Relaxed structures from a DFT study of F on O's site in amorphous In-Ga-Zn oxide (In:Ga:Zn = 1:3:6)

They can include metastable forms and reference structures, such as a clean host or a free molecule. Learned potentials proposed many of the starting structures, and made any amorphous part.

A periodic cell (FGa21In7O83Zn42, charge +1), relaxed in r2SCAN:
154
Lattice="12.4301 0 0 0 12.4301 0 0 0 12.4301" pbc="T T T"
Ga 8.188 9.504 0.144
O 0.557 4.345 0.248
Ga 3.653 8.8 0.347
Zn 5.641 11.447 0.346
Zn 3.364 1.477 0.432
Zn 6.239 6.856 0.429
Zn 5.146 4.116 0.87
O 3.509 5.214 0.882
O 5.08 9.758 1.03
O 7.559 11.068 0.96
Zn 11.411 3.48 1.166
Ga 8.835 12.369 1.202
Zn 11.281 8.572 1.348
O 4.485 0.222 1.415
Ga 1.962 4.34 1.4
O 9.355 8.88 1.38
O 11.512 6.521 1.482
O 2.489 2.628 1.731
Zn 9.58 5.902 1.662
O 0.693 9.928 1.703
O 2.758 8.152 1.789
O 10.66 12.144 1.81
O 9.671 3.908 2.067
O 7.919 1.177 2.167
O 5.717 6.32 2.153
Zn 6.017 1.033 2.26
O 5.874 3.034 2.284
Zn 7.931 3.135 2.508
Zn 0.107 11.572 2.578
O 12.311 2.904 2.837
In 3.597 6.475 2.769
O 1.704 0.196 2.882
O 1.678 5.39 2.903
Zn 5.222 9.47 2.892
Ga 1.419 1.969 3.132
Zn 0.198 6.803 3.068
Ga 1.895 9.302 3.104
Zn 3.57 12.176 3.119
O 8.453 6.582 3.222
O 11.205 8.298 3.41
In 9.1 8.694 3.462
Ga 6.479 7.156 3.578
O 3.492 10.301 3.649
Zn 10.252 0.033 3.716
Zn 10.644 3.268 3.7
O 7.021 8.993 3.792
O 4.625 7.851 4
O 5.095 0.743 4.111
In 5.077 3.123 4.225
O 1.585 7.754 4.162
O 0.692 10.392 4.256
O 7.357 3.725 4.389
O 4.13 4.967 4.418
O 9.689 1.742 4.463
O 2.515 2.608 4.527
O 9.771 10.707 4.479
O 12.038 0.477 4.603
Zn 2.18 4.507 4.595
In 8.469 5.438 5.038
O 10.479 4.656 5.059
In 11.433 9.378 5.168
O 6.684 6.605 5.347
Zn 3.894 9.219 5.254
Zn 8.083 2.285 5.386
Ga 0.845 11.836 5.398
O 9.394 8.228 5.697
Ga 5.638 0.525 5.878
Zn 10.925 1.37 5.916
O 0.966 5.101 5.928
O 7.502 0.409 6.008
Zn 4.96 5.908 5.96
Zn 1.433 6.999 5.959
Zn 7.238 8.482 5.964
Zn 8.713 11.19 5.991
O 5.311 2.338 6.228
O 2.16 0.261 6.301
Ga 11.787 4.396 6.305
Zn 2.428 2.134 6.384
O 12.186 7.952 6.593
O 5.345 8.923 6.565
O 12.261 10.856 6.74
O 2.66 9.623 6.787
O 12.027 2.62 6.872
O 3.255 6.477 6.857
O 8.631 5.811 7.099
O 9.958 0.145 7.176
O 7.803 10.014 7.211
O 8.482 2.68 7.274
In 10.31 7.112 7.257
O 5.014 11.925 7.26
Zn 3.082 11.447 7.431
Zn 0.89 9.334 7.544
O 3.132 3.437 7.6
O 5.62 4.975 7.62
Zn 3.934 8.168 7.632
Ga 8.318 0.936 7.737
Ga 5.041 3.263 7.815
O 11.099 5.12 7.898
Zn 5.951 10.256 7.851
Ga 11.293 11.653 8.133
Zn 9.144 4.203 8.183
Ga 2.846 5.205 8.206
Zn 7.052 6.052 8.374
Ga 12.003 2.196 8.661
O 1.313 6.189 8.714
O 7.384 0.136 9.003
O 12.401 0.462 8.974
O 6.862 7.86 9.038
In 8.56 9.315 9.041
O 10.458 10.36 9
O 9.965 7.758 9.24
Zn 5.235 0.02 9.318
O 5.202 2.179 9.332
Ga 12.317 5.201 9.328
O 3.147 11.879 9.347
F 10.243 2.438 9.36
O 3.434 8.222 9.416
O 0.731 9.07 9.406
O 0.484 3.466 9.56
O 8.294 5.124 9.682
O 5.466 10.142 9.795
O 3.52 4.837 9.889
Ga 1.749 7.637 9.905
Zn 3.448 10.091 10.014
Zn 11.339 9.053 10.126
Zn 1.563 0.097 10.298
Zn 3.502 2.996 10.372
Ga 5.886 8.443 10.505
Zn 9.645 6.397 10.622
O 11.494 5.924 10.718
Zn 7.948 11.982 10.739
O 8.531 10.18 10.894
Ga 6.114 2.02 11.045
O 6.055 0.181 11.244
O 2.229 1.744 11.187
O 7.747 2.827 11.345
Zn 9.556 2.229 11.371
Zn 0.666 2.856 11.435
Ga 7.674 4.701 11.38
Zn 3.562 5.962 11.455
O 1.815 6.941 11.564
O 4.632 7.628 11.697
O 0.428 11.767 11.697
O 2.616 9.926 11.77
O 9.355 0.348 11.879
O 6.024 5.162 11.901
O 7.153 8.177 11.88
O 11.899 8.891 11.943
O 4.7 2.672 11.989
O 11.336 2.209 12.081
Zn 11.337 0.229 12.327
O 8.907 5.721 12.282
Zn 0.125 6.333 12.28
Ga 0.849 10.07 12.267

A periodic cell (FGa21In7O83Zn42, charge +1), relaxed in HSE06:
154
Lattice="12.4301 0 0 0 12.4301 0 0 0 12.4301" pbc="T T T"
Ga 8.177 9.506 0.148
O 0.569 4.338 0.255
Ga 3.658 8.8 0.345
Zn 3.365 1.487 0.446
Zn 6.223 6.843 0.416
Zn 5.637 11.457 0.356
Zn 5.15 4.104 0.862
O 3.517 5.208 0.88
O 7.557 11.074 0.947
O 5.075 9.76 1.029
Zn 11.419 3.454 1.16
Ga 8.834 12.365 1.194
Zn 11.26 8.576 1.338
O 4.498 0.232 1.429
Ga 1.973 4.339 1.403
O 9.338 8.894 1.391
O 11.518 6.537 1.476
O 2.485 2.632 1.744
Zn 9.587 5.901 1.651
O 0.71 9.93 1.714
O 2.783 8.154 1.797
O 10.649 12.133 1.812
O 9.681 3.913 2.057
O 7.926 1.165 2.168
O 5.712 6.341 2.157
Zn 6.017 1.049 2.293
O 5.905 3.051 2.292
Zn 7.959 3.12 2.494
Zn 0.12 11.566 2.599
O 12.295 2.885 2.825
In 3.61 6.473 2.76
O 1.708 0.201 2.87
O 1.703 5.4 2.896
Zn 5.204 9.455 2.888
Ga 1.404 1.964 3.133
Zn 0.204 6.812 3.056
Ga 1.905 9.302 3.106
Zn 3.572 12.188 3.128
O 8.453 6.585 3.222
O 11.189 8.307 3.405
In 9.095 8.691 3.464
Ga 6.481 7.157 3.581
Zn 10.241 0.021 3.714
Zn 10.642 3.277 3.693
O 3.496 10.304 3.656
O 7.022 8.985 3.796
O 4.618 7.84 4.008
O 5.101 0.772 4.129
In 5.202 3.18 4.249
O 1.573 7.763 4.155
O 0.696 10.383 4.272
O 7.398 3.73 4.394
O 4.147 4.945 4.418
O 9.703 1.74 4.46
O 9.766 10.694 4.49
O 12.03 0.443 4.6
O 2.408 2.601 4.559
Zn 2.19 4.498 4.582
In 8.483 5.463 5.033
O 10.47 4.65 5.064
In 11.43 9.372 5.154
O 6.684 6.595 5.34
Zn 3.893 9.221 5.259
Zn 8.119 2.289 5.403
Ga 0.83 11.82 5.418
O 9.392 8.213 5.69
Ga 5.65 0.548 5.886
Zn 10.936 1.358 5.91
O 0.951 5.105 5.898
Zn 1.419 6.992 5.947
O 7.509 0.412 6.017
Zn 4.95 5.92 5.96
Zn 7.23 8.482 5.958
Zn 8.714 11.19 6.002
O 5.367 2.367 6.231
O 2.123 0.256 6.329
Ga 11.787 4.398 6.298
Zn 2.363 2.139 6.397
O 12.171 7.954 6.578
O 5.339 8.917 6.573
O 12.237 10.844 6.746
O 2.655 9.627 6.793
O 12.021 2.624 6.871
O 3.247 6.477 6.859
O 8.634 5.821 7.089
O 9.96 0.147 7.18
O 7.809 10.003 7.219
O 8.501 2.676 7.282
In 10.308 7.119 7.25
O 5.019 11.936 7.251
Zn 3.087 11.458 7.433
Zn 0.878 9.331 7.536
O 3.132 3.438 7.596
O 5.603 4.986 7.629
Zn 3.911 8.172 7.635
Ga 8.324 0.938 7.739
Ga 5.034 3.272 7.813
Zn 5.953 10.258 7.842
O 11.103 5.131 7.883
Ga 11.285 11.651 8.139
Zn 9.144 4.218 8.167
Ga 2.857 5.206 8.21
Zn 7.05 6.053 8.377
Ga 11.998 2.189 8.653
O 1.319 6.176 8.715
O 7.388 0.161 9.009
O 12.397 0.46 8.966
In 8.565 9.308 9.041
O 10.44 10.382 9.024
O 6.878 7.86 9.054
O 9.968 7.765 9.22
Zn 5.227 0.022 9.32
O 5.203 2.19 9.33
Ga 12.319 5.198 9.312
F 10.246 2.417 9.357
O 3.413 8.22 9.416
O 0.716 9.05 9.393
O 3.149 11.87 9.352
O 0.463 3.462 9.552
O 8.294 5.119 9.676
O 5.462 10.131 9.784
O 3.515 4.834 9.892
Ga 1.737 7.632 9.901
Zn 3.448 10.083 10.024
Zn 11.339 9.067 10.127
Zn 1.567 0.104 10.305
Zn 3.518 2.992 10.377
Ga 5.9 8.45 10.51
Zn 9.651 6.386 10.6
O 11.499 5.922 10.698
Zn 7.939 11.968 10.736
O 8.502 10.162 10.888
Ga 6.121 2.015 11.035
O 6.05 0.182 11.237
O 2.23 1.753 11.191
Zn 9.556 2.203 11.349
O 7.749 2.825 11.336
Zn 0.66 2.86 11.427
Ga 7.687 4.695 11.375
Zn 3.548 5.972 11.453
O 1.803 6.939 11.557
O 4.631 7.634 11.685
O 0.437 11.771 11.708
O 2.611 9.916 11.776
O 9.352 0.336 11.875
O 6.044 5.148 11.907
O 7.14 8.183 11.898
O 11.89 8.926 11.949
O 4.714 2.659 11.99
O 11.334 2.2 12.074
Zn 11.337 0.224 12.337
O 8.915 5.717 12.268
Zn 0.12 6.309 12.271
Ga 0.852 10.079 12.283

A periodic cell (FGa21In7O83Zn42, charge -1), relaxed in r2SCAN:
154
Lattice="12.4301 0 0 0 12.4301 0 0 0 12.4301" pbc="T T T"
O 0.575 4.275 0.231
Ga 8.186 9.527 0.153
Ga 3.642 8.77 0.334
Zn 5.615 11.463 0.349
Zn 6.247 6.846 0.433
Zn 3.312 1.48 0.455
Zn 5.163 4.106 0.926
O 3.497 5.187 0.906
O 5.05 9.76 1.011
O 7.524 11.064 0.995
Zn 11.409 3.43 1.157
Zn 11.297 8.551 1.33
Ga 8.818 12.352 1.262
O 4.449 0.216 1.425
Ga 1.947 4.301 1.423
O 9.39 8.962 1.379
O 11.525 6.513 1.463
Zn 9.589 5.882 1.652
O 0.698 9.881 1.667
O 2.539 2.628 1.842
O 2.758 8.117 1.781
O 10.661 12.153 1.849
O 9.678 3.9 2.032
O 7.875 1.184 2.163
O 5.702 6.314 2.153
Zn 5.976 1.036 2.289
O 5.797 3.026 2.393
Zn 0.087 11.532 2.506
Zn 7.932 3.113 2.59
O 1.658 0.192 2.776
In 3.582 6.449 2.794
O 12.3 2.914 2.852
O 1.647 5.364 2.922
Zn 5.202 9.463 2.872
Zn 0.16 6.772 3.1
Ga 1.877 9.269 3.088
Ga 1.372 1.938 3.18
O 8.451 6.634 3.17
Zn 3.507 12.154 3.157
O 11.209 8.3 3.403
In 9.103 8.73 3.45
Ga 6.484 7.164 3.56
O 3.459 10.266 3.624
Zn 10.613 3.319 3.713
Zn 10.324 0.072 3.77
O 7.013 9.01 3.76
O 4.623 7.851 3.993
O 5.021 0.694 4.11
In 4.72 2.962 4.207
O 1.573 7.742 4.167
O 0.652 10.411 4.2
O 7.543 3.773 4.386
O 4.081 4.954 4.422
O 9.697 1.772 4.463
O 9.797 10.743 4.512
O 2.497 2.584 4.585
O 12.124 0.581 4.673
Zn 2.129 4.505 4.652
O 10.566 4.852 4.934
In 8.515 5.5 5.012
Zn 3.892 9.218 5.25
In 11.428 9.413 5.16
O 6.696 6.628 5.328
Zn 8.028 2.266 5.436
Ga 0.905 11.831 5.369
O 9.393 8.227 5.654
O 2.471 0.085 5.942
O 7.502 0.404 5.908
Ga 5.675 0.514 5.869
Zn 10.917 1.414 5.944
Zn 4.996 5.848 5.945
Zn 7.239 8.502 5.947
O 0.943 5.121 5.978
Zn 1.45 7.021 5.996
Zn 8.706 11.297 6.036
O 5.401 2.346 6.165
Ga 11.72 4.472 6.3
Zn 2.251 2.037 6.489
O 12.197 8.015 6.587
O 5.364 8.973 6.558
O 12.31 10.919 6.74
O 3.301 6.505 6.843
O 2.674 9.587 6.794
O 11.446 2.82 7.061
O 8.669 5.843 7.084
O 9.946 0.142 7.164
O 7.839 9.99 7.198
O 8.307 2.744 7.327
In 10.314 7.191 7.257
O 5.054 11.944 7.285
Zn 3.116 11.457 7.391
O 3.305 3.545 7.474
O 5.708 5.006 7.619
Zn 3.973 8.18 7.631
Zn 0.897 9.388 7.555
Ga 5.146 3.274 7.76
O 11.11 5.291 7.889
Zn 6.003 10.293 7.856
Ga 8.539 1.091 8.026
Ga 0.503 2.135 8.089
Zn 9.242 4.206 8.108
Ga 11.329 11.749 8.149
Ga 2.926 5.212 8.195
Zn 7.133 6.052 8.381
O 1.37 6.181 8.704
O 7.414 0.049 8.956
O 0.016 0.516 8.976
In 8.58 9.362 9.047
O 10.498 10.396 8.964
O 6.907 7.849 9.071
Zn 5.29 0.076 9.268
O 5.24 2.208 9.332
Ga 12.36 5.158 9.275
O 9.974 7.796 9.256
O 3.138 11.873 9.311
F 9.69 1.817 9.424
O 3.467 8.222 9.421
O 0.758 9.06 9.409
O 0.475 3.426 9.465
O 8.369 5.075 9.679
O 5.49 10.128 9.802
O 3.537 4.833 9.91
Ga 1.779 7.621 9.894
Zn 3.471 10.107 9.994
Zn 11.355 9.085 10.099
Zn 1.533 0.112 10.257
Zn 3.495 2.989 10.372
Ga 5.893 8.432 10.508
Zn 9.705 6.373 10.588
O 11.545 5.874 10.689
Zn 7.938 11.998 10.741
O 8.55 10.197 10.908
Ga 6.09 2.044 11.08
O 6.049 0.196 11.238
O 2.212 1.746 11.196
Zn 0.567 2.825 11.302
Zn 9.511 2.166 11.361
O 7.715 2.829 11.444
Ga 7.712 4.698 11.383
Zn 3.554 5.933 11.484
O 1.823 6.943 11.568
O 4.641 7.597 11.7
O 2.621 9.904 11.747
O 0.429 11.761 11.706
O 9.331 0.295 11.944
O 6.06 5.137 11.942
O 7.142 8.2 11.913
O 11.886 8.896 11.917
O 4.67 2.678 12.021
O 11.295 2.189 12.069
Ga 0.853 10.052 12.231
Zn 11.31 0.207 12.29
O 8.927 5.761 12.262
Zn 0.146 6.266 12.269

A periodic cell (FGa21In7O83Zn42, charge -1), relaxed in HSE06:
154
Lattice="12.4301 0 0 0 12.4301 0 0 0 12.4301" pbc="T T T"
O 0.581 4.275 0.24
Ga 8.18 9.53 0.157
Ga 3.648 8.768 0.334
Zn 3.318 1.485 0.448
Zn 6.236 6.834 0.422
Zn 5.613 11.469 0.355
Zn 5.163 4.089 0.924
O 3.508 5.186 0.904
O 5.045 9.762 1.013
O 7.526 11.073 0.98
Zn 11.427 3.409 1.172
Zn 11.277 8.558 1.322
Ga 8.817 12.356 1.253
O 4.455 0.221 1.427
Ga 1.959 4.311 1.418
O 9.374 8.976 1.392
O 11.529 6.531 1.459
Zn 9.596 5.875 1.645
O 0.715 9.89 1.677
O 2.534 2.634 1.827
O 2.78 8.117 1.789
O 10.65 12.147 1.855
O 9.691 3.898 2.029
O 7.872 1.185 2.148
O 5.701 6.341 2.157
Zn 5.971 1.048 2.314
O 5.785 3.031 2.42
Zn 0.097 11.531 2.527
Zn 7.947 3.101 2.601
O 1.659 0.204 2.784
In 3.598 6.448 2.789
O 12.31 2.915 2.872
O 1.667 5.376 2.91
Zn 5.187 9.442 2.869
Zn 0.163 6.782 3.091
Ga 1.882 9.267 3.091
Ga 1.387 1.948 3.171
O 8.453 6.634 3.173
Zn 3.506 12.149 3.153
O 11.197 8.313 3.4
In 9.102 8.722 3.455
Ga 6.492 7.163 3.566
O 3.458 10.262 3.628
Zn 10.61 3.324 3.716
Zn 10.31 0.059 3.776
O 7.018 9.001 3.766
O 4.621 7.845 4.001
O 5.009 0.7 4.121
In 4.703 2.958 4.216
O 1.561 7.749 4.163
O 0.649 10.405 4.213
O 7.582 3.776 4.387
O 4.085 4.949 4.417
O 9.7 1.77 4.461
O 9.791 10.73 4.525
O 2.504 2.589 4.576
Zn 2.131 4.51 4.638
O 12.104 0.551 4.679
O 10.562 4.857 4.934
In 8.521 5.505 5.008
In 11.423 9.409 5.15
O 6.701 6.622 5.325
Zn 3.889 9.214 5.256
Zn 8.04 2.264 5.444
Ga 0.888 11.821 5.383
O 9.396 8.222 5.654
O 7.495 0.397 5.884
Ga 5.677 0.522 5.87
Zn 10.915 1.411 5.944
Zn 4.996 5.847 5.943
Zn 7.23 8.506 5.94
O 2.448 0.081 5.951
O 0.931 5.122 5.951
Zn 1.439 7.015 5.989
Zn 8.7 11.298 6.048
O 5.404 2.354 6.16
Ga 11.716 4.477 6.293
Zn 2.236 2.038 6.487
O 12.184 8.018 6.573
O 5.358 8.967 6.566
O 12.295 10.911 6.748
O 3.3 6.501 6.846
O 2.668 9.585 6.799
O 11.425 2.833 7.051
O 8.677 5.84 7.074
O 9.942 0.145 7.173
In 10.311 7.192 7.247
O 7.842 9.981 7.209
O 8.302 2.736 7.332
O 5.059 11.947 7.28
Zn 3.119 11.46 7.388
O 3.312 3.547 7.487
Zn 0.884 9.383 7.548
O 5.708 5.006 7.621
Zn 3.955 8.178 7.635
Ga 5.147 3.279 7.755
O 11.119 5.307 7.876
Zn 6.003 10.29 7.852
Ga 8.551 1.098 8.04
Ga 0.478 2.145 8.09
Zn 9.241 4.204 8.097
Ga 2.939 5.213 8.2
Ga 11.323 11.746 8.153
Zn 7.14 6.049 8.38
O 1.38 6.17 8.707
O 7.42 0.067 8.96
O 0.007 0.516 8.971
In 8.588 9.356 9.046
O 10.485 10.412 8.985
O 6.925 7.845 9.087
O 9.976 7.801 9.234
Zn 5.286 0.083 9.263
O 5.249 2.215 9.327
Ga 12.361 5.164 9.262
O 3.138 11.864 9.31
F 9.7 1.836 9.421
O 3.45 8.222 9.422
O 0.746 9.04 9.399
O 0.435 3.428 9.468
O 8.374 5.067 9.675
O 5.489 10.116 9.797
O 3.538 4.836 9.914
Ga 1.772 7.617 9.893
Zn 3.474 10.101 10.005
Zn 11.357 9.089 10.099
Zn 1.533 0.121 10.251
Zn 3.514 2.987 10.363
Ga 5.912 8.438 10.515
Zn 9.711 6.363 10.567
O 11.554 5.893 10.671
Zn 7.931 11.983 10.741
O 8.524 10.179 10.901
Ga 6.102 2.04 11.069
O 6.046 0.198 11.229
O 2.214 1.758 11.187
Zn 0.565 2.831 11.301
Zn 9.52 2.15 11.359
O 7.723 2.826 11.43
Ga 7.726 4.692 11.381
Zn 3.547 5.945 11.482
O 1.817 6.942 11.564
O 4.644 7.604 11.691
O 0.442 11.769 11.717
O 2.618 9.893 11.754
O 9.334 0.286 11.939
O 7.133 8.206 11.932
O 11.88 8.933 11.925
O 4.685 2.668 12.013
O 6.084 5.12 11.958
O 11.299 2.182 12.082
O 8.939 5.754 12.25
Ga 0.858 10.064 12.245
Zn 11.313 0.203 12.303
Zn 0.142 6.253 12.262
